Relaxed structures from a DFT study of interstitial H near the interface of Al2SiO5 on GaN(0001)

They can include metastable forms and reference structures, such as a clean host or a free molecule. Learned potentials proposed many of the starting structures, and made any amorphous part.

A periodic cell (Al60Ga150H9N150O152Si30, charge -1), relaxed in HSE06:
551
Lattice="11.037 11.47 0 -11.92 11.47 0 0.5053 -0.5656 23.5528" pbc="T T T"
N 0.47 1.665 0.042
N -10.465 10.125 0.02
N 9.384 10.874 0.045
N -8.338 12.401 0.047
N 3.139 12.397 0.04
N 2.692 3.962 0.104
N -3.402 5.544 0.092
N -1.195 7.851 0.072
N -4.24 8.598 0.059
N 7.242 8.612 0.066
N 0.99 10.141 0.056
N -2.102 10.874 0.088
N 0.022 13.137 0.073
N 2.257 15.434 0.104
N -3.845 17.028 0.089
N -1.638 19.328 0.077
Ga 3.635 7.538 0.549
Ga -3.465 12.2 0.503
Ga 8.006 12.192 0.46
Ga -6.542 12.968 0.504
Ga 4.942 12.964 0.498
Ga 3.199 19.005 0.546
Ga -0.789 3.016 0.622
Ga 1.418 5.302 0.638
Ga -1.604 6.007 0.623
Ga -4.779 6.815 0.639
Ga -5.629 9.829 0.569
Ga 5.848 9.839 0.572
Ga -8.659 10.559 0.6
Ga 2.815 10.56 0.607
Ga -4.35 15.209 0.555
Ga 7.149 15.185 0.576
Ga -7.417 15.987 0.594
Ga 4.076 15.981 0.593
Ga 0.981 16.77 0.644
Ga -2.048 17.491 0.63
Ga -5.225 18.303 0.642
Ga 0.586 8.333 0.668
Ga -2.542 9.082 0.733
Ga -11.8 11.37 0.686
Ga -0.337 11.383 0.729
Ga -9.696 13.661 0.722
Ga 1.8 13.663 0.703
Ga -1.238 14.478 0.658
Ga 0.148 19.805 0.662
Ga -2.979 20.581 0.752
N 7.95 12.14 2.391
N -0.769 3.059 2.532
N -3.853 3.712 2.538
N -7.856 7.557 2.54
N 3.616 7.564 2.542
N -5.623 9.878 2.533
N 5.832 9.871 2.534
N -3.454 12.164 2.485
N -6.529 12.917 2.485
N 4.933 12.92 2.479
N -4.325 15.215 2.522
N 1.437 5.311 2.587
N -1.656 6.059 2.577
N -4.75 6.802 2.593
N 0.561 8.338 2.599
N -2.532 9.107 2.647
N -8.697 10.61 2.558
N 2.752 10.619 2.566
N -11.755 11.317 2.57
N -0.35 11.383 2.645
N -9.663 13.654 2.64
N 1.843 13.663 2.625
N -1.236 14.455 2.602
N -7.416 15.968 2.563
N 4.077 15.963 2.561
N 0.99 16.759 2.592
N -2.095 17.521 2.583
N -5.196 18.289 2.595
N 0.131 19.783 2.593
N -2.963 20.616 2.663
Ga 6.261 11.656 3.148
Ga -2.487 2.384 3.204
Ga 2.734 3.983 3.199
Ga -0.331 4.786 3.205
Ga -3.426 5.5 3.187
Ga -6.527 6.283 3.177
Ga 4.945 6.29 3.176
Ga 1.887 7.067 3.24
Ga -1.207 7.823 3.239
Ga -4.319 8.587 3.209
Ga 7.173 8.614 3.211
Ga -7.389 9.337 3.181
Ga 4.078 9.339 3.184
Ga -10.454 10.099 3.225
Ga 1.001 10.119 3.243
Ga -2.134 10.903 3.23
Ga -5.212 11.659 3.171
Ga -8.298 12.4 3.199
Ga 3.199 12.398 3.202
Ga -3.015 13.943 3.179
Ga -6.093 14.7 3.166
Ga 5.415 14.692 3.166
Ga 2.316 15.464 3.2
Ga -0.779 16.246 3.219
Ga -3.875 17.003 3.188
Ga 1.448 18.526 3.239
Ga -1.652 19.315 3.238
Ga 0.419 1.665 3.273
Ga 9.384 11.022 3.258
Ga 0.081 13.176 3.257
H 9.753 12.651 3.871
N -3.436 5.537 5.149
N -6.533 6.292 5.138
N 4.945 6.29 5.137
N -7.404 9.35 5.147
N 4.072 9.352 5.149
N -5.198 11.653 5.134
N 6.284 11.655 5.124
N -2.997 13.934 5.136
N -6.086 14.701 5.128
N 5.381 14.705 5.13
N -3.873 16.993 5.148
N 0.569 1.702 5.241
N -2.595 2.504 5.191
N 2.748 3.993 5.161
N -0.336 4.759 5.159
N 1.869 7.064 5.186
N -1.21 7.832 5.186
N -4.322 8.599 5.162
N 7.151 8.585 5.167
N -10.488 10.119 5.182
N 0.988 10.123 5.19
N 9.355 10.835 5.236
N -2.115 10.893 5.176
N -8.281 12.399 5.162
N 3.19 12.402 5.162
N 0.096 13.165 5.202
N 2.299 15.459 5.159
N -0.776 16.225 5.165
N 1.43 18.531 5.185
N -1.649 19.287 5.187
Ga 0.086 -0.089 5.829
Ga 2.322 2.211 5.819
Ga -0.799 2.967 5.785
Ga -3.899 3.755 5.785
Ga 4.509 4.511 5.771
Ga 1.429 5.268 5.792
Ga -1.662 6.032 5.775
Ga -4.771 6.805 5.767
Ga 6.704 6.799 5.768
Ga -7.835 7.569 5.796
Ga 3.644 7.569 5.797
Ga 0.556 8.342 5.827
Ga -2.554 9.1 5.796
Ga 8.92 9.075 5.816
Ga -5.65 9.869 5.789
Ga 5.836 9.872 5.784
Ga -8.726 10.62 5.816
Ga 2.758 10.62 5.819
Ga -0.347 11.38 5.831
Ga -3.439 12.161 5.795
Ga 8.058 12.163 5.791
Ga -6.527 12.925 5.778
Ga 4.959 12.925 5.774
Ga 1.872 13.679 5.811
Ga -1.234 14.447 5.788
Ga -4.324 15.207 5.768
Ga 4.065 15.98 5.771
Ga 0.99 16.742 5.795
Ga -2.101 17.503 5.778
Ga 0.113 19.815 5.825
N -0.783 2.98 7.746
N -3.891 3.745 7.743
N 4.503 4.512 7.727
N 1.434 5.276 7.744
N -1.65 6.04 7.722
N -4.777 6.803 7.722
N 6.701 6.795 7.722
N -7.835 7.565 7.744
N 3.644 7.564 7.745
N -5.654 9.872 7.745
N 5.824 9.87 7.744
N -3.425 12.159 7.746
N -6.537 12.932 7.729
N 4.939 12.933 7.727
N -1.226 14.445 7.74
N -4.321 15.203 7.723
N 4.056 15.983 7.728
N 0.991 16.744 7.744
N -2.091 17.504 7.724
N 0.089 -0.099 7.806
N 2.313 2.206 7.796
N 0.566 8.359 7.782
N -2.551 9.096 7.751
N 8.925 9.078 7.774
N -8.731 10.616 7.787
N 2.746 10.616 7.786
N -0.355 11.375 7.797
N 8.051 12.158 7.753
N 1.862 13.674 7.782
N 0.125 19.827 7.783
Ga -3.43 5.54 8.31
Ga -5.206 11.668 8.345
Ga 6.275 11.667 8.343
Ga -3.871 17.004 8.307
Ga 0.524 1.698 8.385
Ga -2.548 2.478 8.365
Ga 2.752 4.006 8.391
Ga -0.328 4.759 8.353
Ga -6.536 6.282 8.397
Ga 4.942 6.28 8.398
Ga 1.888 7.057 8.384
Ga -1.207 7.824 8.358
Ga -4.328 8.583 8.359
Ga 7.148 8.578 8.364
Ga -7.411 9.329 8.425
Ga 4.07 9.329 8.422
Ga -2.131 10.869 8.422
Ga 9.346 10.864 8.416
Ga -8.279 12.392 8.411
Ga 3.2 12.393 8.405
Ga 0.081 13.167 8.39
Ga -2.987 13.945 8.373
Ga -6.1 14.718 8.36
Ga 5.374 14.719 8.365
Ga 2.308 15.476 8.389
Ga -0.77 16.228 8.355
Ga 1.446 18.529 8.385
Ga -1.645 19.29 8.368
Ga -10.49 10.138 8.47
Ga 0.989 10.138 8.468
N -3.406 5.551 10.238
N -3.848 17.016 10.235
N -2.531 2.494 10.333
N -0.312 4.757 10.307
N 1.893 7.055 10.319
N -1.173 7.814 10.297
N -4.339 8.57 10.3
N 7.135 8.566 10.305
N -5.211 11.698 10.27
N 6.265 11.697 10.27
N -2.972 13.962 10.335
N -6.107 14.736 10.31
N 5.368 14.735 10.313
N -0.754 16.223 10.307
N 1.453 18.522 10.319
N -1.61 19.279 10.307
N 0.503 1.693 10.358
N 2.739 4.007 10.363
N -6.54 6.257 10.358
N 4.937 6.258 10.36
N -7.41 9.298 10.38
N 4.066 9.299 10.377
N -2.172 10.86 10.403
N 9.306 10.857 10.406
N -8.28 12.385 10.384
N 3.195 12.387 10.377
N 0.061 13.163 10.356
N 2.296 15.474 10.359
N -10.501 10.169 10.491
N 0.975 10.172 10.484
Ga -3.882 3.794 10.847
Ga -1.648 6.04 10.847
Ga -2.091 17.507 10.849
Ga 2.286 2.205 10.882
Ga -4.762 6.778 10.885
Ga 6.715 6.776 10.887
Ga 0.579 8.323 10.938
Ga -5.636 9.885 10.896
Ga 5.84 9.885 10.895
Ga -6.518 12.939 10.938
Ga 4.96 12.937 10.936
Ga 1.845 13.674 10.882
Ga -4.324 15.263 10.852
Ga 0.142 19.792 10.943
Ga -0.779 3.006 10.968
Ga 4.496 4.506 11.04
Ga 1.43 5.301 10.953
Ga -2.571 9.019 10.995
Ga 8.906 9.017 10.995
Ga -0.436 11.408 11.042
Ga 11.041 11.409 11.039
Ga -3.483 12.187 10.959
Ga 7.996 12.188 10.953
Ga -1.221 14.475 10.972
Ga 4.055 15.976 11.04
Ga 0.989 16.77 10.952
Ga -7.842 7.52 11.105
Ga 3.634 7.522 11.105
Ga -8.665 10.592 11.111
Ga 2.812 10.594 11.104
H -2.456 8.659 12.481
H -2.912 20.111 12.479
O -5.475 10.341 12.61
O 5.99 10.337 12.611
O 2.233 2.094 12.746
O -3.91 3.834 12.697
O -1.686 5.675 12.693
O -4.633 6.411 12.673
O 0.95 8.187 12.749
O 1.789 13.564 12.744
O -4.348 15.299 12.701
O -2.127 17.138 12.695
O -5.072 17.875 12.675
O -3.578 12.559 12.83
O 7.896 12.562 12.825
O -6.466 13.294 12.799
O 5.009 13.295 12.798
O 0.527 19.648 12.755
O -0.397 0.384 12.896
O -0.373 3.163 12.879
O 4.159 4.163 12.914
O 1.18 5.458 12.856
O 3.556 7.079 12.883
O -8.185 10.453 12.882
O 3.284 10.459 12.875
O -0.839 11.851 12.897
O -0.817 14.629 12.88
O 3.711 15.633 12.913
O 0.739 16.924 12.854
O 3.119 18.541 12.883
Al -4.811 13.735 13.416
Al 6.665 13.739 13.411
Al 0.613 1.782 13.509
Al -0.342 4.836 13.481
Al -3.285 5.433 13.494
Al 0.172 13.249 13.511
Al -0.781 16.302 13.482
Al -3.725 16.9 13.498
Al -8.057 13.713 13.601
Al 3.419 13.716 13.6
Al 2.151 6.651 13.785
Al 1.704 18.128 13.778
Al -2.419 11.661 13.88
Al 9.058 11.667 13.873
O -3.338 10.098 14.001
O 8.14 10.103 13.991
Si -5.023 10.078 14.093
Si 6.455 10.08 14.089
Si 0.55 8.818 14.179
Si 0.112 20.287 14.181
Al -5.12 7.043 14.275
Al 6.364 7.043 14.277
Si 4.279 4.766 14.442
O -10.139 10.195 14.448
O 1.334 10.198 14.445
Si -8.609 10.802 14.378
Si 2.864 10.805 14.372
Si 3.832 16.24 14.44
O -0.984 8.885 14.474
O -1.425 20.363 14.455
O -3.348 7.04 14.608
O -5.526 8.648 14.619
O 5.961 8.649 14.622
O -8.465 12.37 14.647
O 3.007 12.373 14.644
O -3.783 18.51 14.608
O 5.558 5.606 14.834
Al -2.644 8.638 14.84
Al 8.836 8.643 14.828
O 5.113 17.076 14.831
O -2.719 4.49 14.869
O -3.165 15.957 14.876
O 2.953 5.511 15.095
O 1.154 7.536 15.07
O -4.806 13.871 15.089
O 6.668 13.879 15.082
O -7.825 14.724 15.132
O 3.647 14.727 15.13
O 2.507 16.985 15.095
O 0.707 19.002 15.073
O 0.782 1.714 15.182
O -5.437 11.18 15.163
O 6.042 11.185 15.158
O 0.336 13.186 15.184
O -0.282 5.25 15.257
O -0.725 16.713 15.258
O -2.204 12.227 15.46
O 9.271 12.235 15.453
O -7.921 10.287 15.836
O 3.557 10.288 15.826
Si -1.709 4.763 16.02
Si -2.151 16.226 16.023
Al 0.106 6.758 16.431
O -2.863 9.244 16.407
O 8.624 9.255 16.394
Al -0.337 18.222 16.432
Al 1.08 0.833 16.57
Al -6.303 11.097 16.648
Al 5.177 11.1 16.641
Al 0.637 12.303 16.571
Si -5.241 13.906 16.584
Si 6.235 13.911 16.578
Al -8.281 13.871 16.741
Al 3.196 13.874 16.739
O -1.372 3.373 16.836
O -6.606 12.986 16.838
O 4.87 12.991 16.832
O -1.814 14.836 16.84
O -1.773 6.117 16.948
O -10.694 10.588 16.88
O 0.783 10.589 16.878
O 1.774 3.512 16.951
Al 2.784 5.042 16.962
Al -2.427 12.828 17.008
Al 9.048 12.828 17.004
O 1.33 14.982 16.953
Al 2.339 16.514 16.96
O -2.211 17.578 16.954
O -5.324 15.353 17.232
O 6.153 15.359 17.226
O -9.218 12.455 17.302
O 2.26 12.457 17.298
O 1.474 6.187 17.412
O -0.305 8.161 17.39
Al -8.814 10.64 17.387
Al 2.666 10.641 17.377
O 1.029 17.655 17.417
O -0.749 19.629 17.381
O -4.137 13.083 17.538
O 7.337 13.085 17.53
Al 0.233 3.244 17.674
O 4.003 3.878 17.749
O 3.899 6.595 17.685
O -4.763 6.774 17.741
O 6.721 6.76 17.741
Al -0.208 14.712 17.68
O 3.561 15.354 17.745
O 3.454 18.077 17.695
Si -3.325 9.703 17.826
Si 8.154 9.703 17.814
O -4.935 10.139 17.77
O 6.543 10.134 17.756
O -0.169 1.393 17.864
O -0.608 12.861 17.871
Si 0.409 9.429 17.966
Si -0.039 20.896 17.963
Al -3.041 6.734 18.222
O -9.447 9.052 18.188
O 2.038 9.055 18.18
O -7.258 10.799 18.207
O 4.22 10.8 18.196
O -2.54 11.189 18.226
O 8.932 11.192 18.218
Al -3.479 18.197 18.227
Al 2.429 7.324 18.444
Si -6.154 6.891 18.526
Si 5.327 6.884 18.519
Al 1.978 18.791 18.455
Al -6.368 15.544 18.606
Al 5.111 15.548 18.601
O -3.021 8.444 18.805
O 8.46 8.441 18.789
O -0.161 4.108 19.122
O -0.601 15.569 19.132
O 4.973 8.295 19.245
Al 5.444 10.046 19.202
Al -6.032 10.052 19.216
O -0.218 10.205 19.199
Al -1.161 11.625 19.249
Al 10.314 11.625 19.24
O -0.675 21.668 19.192
O -2.637 5.314 19.261
O -6.502 8.299 19.266
O -3.073 16.778 19.272
O -2.314 2.55 19.443
Al -4.377 13.204 19.404
Al 7.094 13.204 19.396
O -2.75 14.014 19.454
Si -1.704 4.091 19.643
O 5.374 5.58 19.553
O -5.726 14.283 19.65
O 5.747 14.285 19.643
O 4.935 17.051 19.552
Si -2.141 15.556 19.656
O 2.083 6.959 20.045
O -4.811 11.553 19.986
O 6.643 11.551 19.968
O 1.63 18.413 20.055
O -0.783 0.91 20.881
O -1.229 12.374 20.901
O -6.121 10.014 21.074
O 5.335 10.009 21.056
O 1.425 2.574 21.307
O -1.333 3.823 21.267
O 2.33 4.731 21.324
O -2.083 7.301 21.314
O -8.543 9.038 21.341
O 8.017 9.836 21.331
O -10.175 11.09 21.293
O 1.304 11.101 21.32
O -4.25 13.466 21.349
O 7.227 13.459 21.332
O 0.98 14.041 21.333
O -1.774 15.282 21.283
O 1.882 16.195 21.332
O -2.53 18.78 21.316
O -5.125 7.49 21.356
O 6.347 7.496 21.365
O 2.916 9.033 21.383
O -3.441 9.837 21.357
O -7.311 14.098 21.427
O 4.172 14.098 21.429
O -0.2 20.11 21.45
Al -2.034 2.153 21.522
Al -5.813 5.872 21.523
Al 5.659 5.878 21.527
O 0.313 6.048 21.475
Si 2.406 6.363 21.502
O 4.046 6.683 21.514
Al -6.869 8.433 21.542
O 0.226 8.661 21.467
Si -4.721 10.789 21.485
Si 6.736 10.786 21.467
Al -2.478 13.618 21.538
Si -5.681 14.412 21.527
Si 5.804 14.408 21.527
O -5.233 15.955 21.508
O 6.253 15.951 21.503
O -0.153 17.499 21.492
Si 1.975 17.824 21.508
O 3.61 18.147 21.51
Al 0.473 4.244 21.589
Al 4.599 8.437 21.558
Al 0.027 15.708 21.613
Al 0.841 0.992 21.747
Al -3.548 8.124 21.717
Al 7.926 8.132 21.725
Al 3.049 3.209 21.814
Si -9.948 9.584 21.808
Si 1.516 9.595 21.837
Al 0.39 12.464 21.771
Al 2.612 14.679 21.815
Si -0.6 7.323 21.873
Si -1.045 18.791 21.876
H -2.94 4.982 22.627
H -1.592 10.226 22.625
H 9.895 10.209 22.584
H -7.893 11.845 22.582
H 3.588 11.829 22.575
H -3.38 16.479 22.624
N 6.715 11.125 23.225
N -4.743 11.128 23.255
N -2.007 1.936 23.404
N 2.316 6.531 23.38
N -2.453 13.407 23.435
N -5.605 14.164 23.426
N 5.884 14.16 23.424
N 1.877 17.992 23.379
N 0.218 4.19 23.503
N -6.002 5.714 23.541
N 5.474 5.719 23.546
N -6.847 8.739 23.499
N 4.626 8.744 23.508
N -0.23 15.647 23.539
